Relaxed structures: Cmcm YSi(001) on F-43m BeSe(110)

5 cells of YSi(001) on 6 of BeSe(110), with [010] along [001]; the film is strained by +2.3% and −2.0% in the plane and −0.3% along its normal. The learned potential PET-MAD placed the film on the substrate, for up to three pairs of terminations. DFT then relaxed up to 6 Å on each side of the interface, with the rest of the substrate held and the rest of the film rigid, and the same atoms of each slab alone.

The interface (60 Be, 60 Se, 30 Si and 30 Y atoms), relaxed in r2SCAN+rVV10:
180
Lattice="0 10.311 0 -10.9365 -5.1555 0 0 0 43.2" pbc="T T F"
Se -10.934 -3.948 7.494
Se -10.934 1.208 7.494
Se -7.289 1.208 7.494
Se -3.643 1.208 7.494
Se -7.289 6.363 7.494
Se -3.643 6.363 7.494
Be -9.112 -2.946 8.041
Be -9.112 2.209 8.041
Be -5.466 2.209 8.041
Be -1.821 2.209 8.041
Be -5.466 7.365 8.041
Be -1.821 7.365 8.041
Be -10.934 -5.144 9.371
Se -9.112 -1.284 9.434
Se -5.467 -1.284 9.434
Be -10.934 0.011 9.371
Be -7.288 0.011 9.371
Be -3.643 0.011 9.371
Se -9.112 3.871 9.434
Se -5.467 3.871 9.434
Se -1.821 3.871 9.434
Be -7.288 5.167 9.371
Be -3.643 5.167 9.371
Se -1.821 9.027 9.434
Se -7.29 1.28 11.241
Se -3.645 1.28 11.241
Se 0.001 1.28 11.241
Se -7.29 6.436 11.241
Se -3.645 6.436 11.241
Se 0.001 6.436 11.241
Be -9.112 -2.582 11.263
Be -9.112 2.573 11.263
Be -5.467 2.573 11.263
Be -1.821 2.573 11.263
Be -5.467 7.729 11.263
Be -1.821 7.729 11.263
Se -9.114 -1.289 13.062
Se -5.468 -1.289 13.062
Be -7.291 0 13.062
Be -3.646 0 13.062
Be 0 0 13.062
Se -9.114 3.867 13.062
Se -5.468 3.867 13.062
Se -1.823 3.867 13.062
Be -7.291 5.155 13.062
Be -3.646 5.155 13.062
Be 0 5.155 13.062
Se -1.823 9.022 13.062
Be -9.114 -2.578 14.885
Be -5.468 -2.578 14.885
Se -7.291 1.289 14.885
Se -3.646 1.289 14.885
Se 0 1.289 14.885
Be -9.114 2.578 14.885
Be -5.468 2.578 14.885
Be -1.823 2.578 14.885
Se -7.291 6.444 14.885
Se -3.646 6.444 14.885
Se 0 6.444 14.885
Be -1.823 7.733 14.885
Se -9.114 -1.289 16.708
Se -5.468 -1.289 16.708
Be -7.291 0 16.708
Be -3.646 0 16.708
Be 0 0 16.708
Se -9.114 3.867 16.708
Se -5.468 3.867 16.708
Se -1.823 3.867 16.708
Be -7.291 5.155 16.708
Be -3.646 5.155 16.708
Be 0 5.155 16.708
Se -1.823 9.022 16.708
Be -9.114 -2.578 18.53
Be -5.468 -2.578 18.53
Se -7.291 1.289 18.53
Se -3.646 1.289 18.53
Se 0 1.289 18.53
Be -9.114 2.578 18.53
Be -5.468 2.578 18.53
Be -1.823 2.578 18.53
Se -7.291 6.444 18.53
Se -3.646 6.444 18.53
Se 0 6.444 18.53
Be -1.823 7.733 18.53
Se -9.114 -1.264 20.297
Se -5.474 -1.273 20.319
Se -9.114 3.855 20.344
Se -5.459 3.861 20.336
Se -1.816 3.884 20.318
Be -7.284 5.12 20.33
Se -1.832 9.015 20.337
Be -0.007 10.275 20.33
Be -7.288 0.026 20.385
Be -3.647 0.005 20.363
Be -3.644 5.162 20.365
Be -0.002 5.182 20.386
Be -9.113 -2.692 21.967
Se -0.01 1.244 22.142
Be -1.804 2.55 22.078
Se -7.279 6.401 22.142
Be -5.487 7.71 22.083
Se -3.654 1.31 22.201
Be -9.113 2.635 22.21
Be -5.448 2.614 22.175
Se -3.636 6.468 22.204
Be -1.841 7.771 22.18
Se -10.924 1.341 22.276
Se -7.303 1.34 22.273
Se -9.115 -1.418 23.705
Se -5.597 -1.275 23.822
Se -1.694 3.876 23.816
Se -5.352 3.92 23.961
Se -1.935 9.074 23.968
Be -10.771 -0.057 24.079
Be -7.461 -0.053 24.077
Be -3.818 0.052 24.061
Be -0.058 0.085 24.054
Se -9.11 3.889 24.051
Be -7.227 5.24 24.053
Be -3.468 5.205 24.062
Si -9.096 0.49 26.026
Y -6.943 2.653 25.97
Y -0.314 7.811 25.969
Y -2.545 2.589 26.128
Y -4.702 7.75 26.122
Y -9.094 -2.625 26.186
Si -4.73 0.545 26.201
Si -2.529 5.7 26.193
Si -0.36 0.538 26.305
Si -6.898 5.695 26.301
Y -6.912 -0.209 28.032
Si -9.091 1.98 27.979
Y -0.339 4.948 28.027
Si -6.907 -3.098 28.109
Y -2.545 -0.22 28.124
Si -4.697 2.027 28.068
Si -0.339 2.061 28.11
Y -4.707 4.936 28.12
Si -2.549 7.18 28.065
Y -9.093 4.927 28.152
Y -9.097 -2.449 30.043
Si -9.097 0.453 30.006
Si -4.73 0.46 30.029
Si -0.35 0.455 30.048
Y -6.918 2.691 29.979
Y -2.537 2.705 30.031
Si -6.906 5.611 30.048
Si -2.527 5.616 30.028
Y -0.341 7.846 29.977
Y -4.72 7.86 30.029
Si -6.905 -3.092 31.913
Y -6.906 -0.151 31.932
Y -2.531 -0.151 31.932
Si -9.093 2.063 31.913
Si -4.718 2.063 31.913
Si -0.344 2.063 31.913
Y -9.093 5.005 31.932
Y -4.719 5.005 31.932
Y -0.344 5.005 31.932
Si -2.531 7.219 31.913
Y -9.091 -2.406 33.848
Y -6.904 2.75 33.848
Y -2.53 2.75 33.848
Y -4.717 7.905 33.848
Y -0.342 7.905 33.848
Si -9.092 0.525 33.853
Si -4.718 0.525 33.853
Si -0.343 0.525 33.853
Si -6.905 5.68 33.853
Si -2.53 5.68 33.853
Y -6.907 -0.074 35.746
Y -2.532 -0.074 35.746
Y -9.094 5.082 35.746
Y -4.719 5.082 35.746
Y -0.345 5.082 35.746
Si -6.909 -3.216 35.781
Si -9.096 1.94 35.781
Si -4.721 1.94 35.781
Si -0.347 1.94 35.781
Si -2.534 7.095 35.781

The strained slab of Cmcm YSi(001) alone (30 Si and 30 Y atoms), relaxed in r2SCAN+rVV10:
60
Lattice="0 10.311 0 -10.9365 -5.1555 0 0 0 23.04" pbc="T T F"
Y -9.092 -2.549 6.712
Si -9.098 0.577 6.669
Si -4.723 0.577 6.669
Si -0.348 0.577 6.669
Y -6.905 2.606 6.712
Y -2.53 2.606 6.712
Si -6.91 5.732 6.669
Si -2.536 5.732 6.669
Y -4.717 7.762 6.712
Y -0.343 7.761 6.712
Si -6.902 -3.185 8.609
Y -6.904 -0.23 8.608
Y -2.53 -0.23 8.608
Si -9.089 1.97 8.609
Si -4.715 1.97 8.609
Si -0.34 1.97 8.609
Y -9.092 4.925 8.608
Y -4.717 4.926 8.608
Y -0.343 4.926 8.608
Si -2.528 7.126 8.609
Y -9.096 -2.493 10.547
Y -6.909 2.662 10.547
Y -2.534 2.662 10.547
Y -4.722 7.818 10.548
Y -0.347 7.818 10.547
Si -9.095 0.429 10.574
Si -4.72 0.429 10.574
Si -0.346 0.429 10.574
Si -6.907 5.585 10.574
Si -2.533 5.585 10.574
Si -6.904 -3.14 12.459
Y -6.905 -0.198 12.478
Y -2.53 -0.198 12.478
Si -9.092 2.016 12.459
Si -4.717 2.016 12.459
Si -0.343 2.016 12.459
Y -9.092 4.957 12.478
Y -4.718 4.957 12.478
Y -0.343 4.957 12.478
Si -2.53 7.171 12.459
Y -9.091 -2.453 14.394
Si -9.091 0.477 14.399
Si -4.717 0.477 14.399
Si -0.342 0.477 14.399
Y -6.903 2.702 14.394
Y -2.529 2.702 14.394
Si -6.904 5.633 14.399
Si -2.53 5.633 14.399
Y -4.716 7.858 14.394
Y -0.341 7.858 14.394
Y -6.905 -0.121 16.292
Y -2.531 -0.121 16.292
Si -9.095 1.892 16.327
Si -4.72 1.892 16.327
Si -0.346 1.892 16.327
Y -9.093 5.034 16.292
Y -4.718 5.034 16.292
Y -0.344 5.034 16.292
Si -6.908 7.048 16.327
Si -2.533 7.048 16.327
